Relaxed surfaces of SiGaSe (R-3m)

Miller indices refer to the conventional cell with roughly a = 3.8 Å, c = 32.9 Å. A slab's termination, or an adsorbate's site, needn't be the most stable one. Unless it was free, the lattice is the bulk crystal's, which may come from another functional.

A (0001) slab (2 Ga, 2 Se and 2 Si atoms), relaxed in r2SCAN+rVV10:
6
Lattice="3.8012 0 0 -1.9006 3.2919 0 0 0 21.7687" pbc="T T F"
Se 0 0 6.974
Ga 1.901 1.097 8.101
Si 1.901 1.097 10.492
Si 0 2.195 11.277
Ga 0 2.195 13.667
Se 0 0 14.795
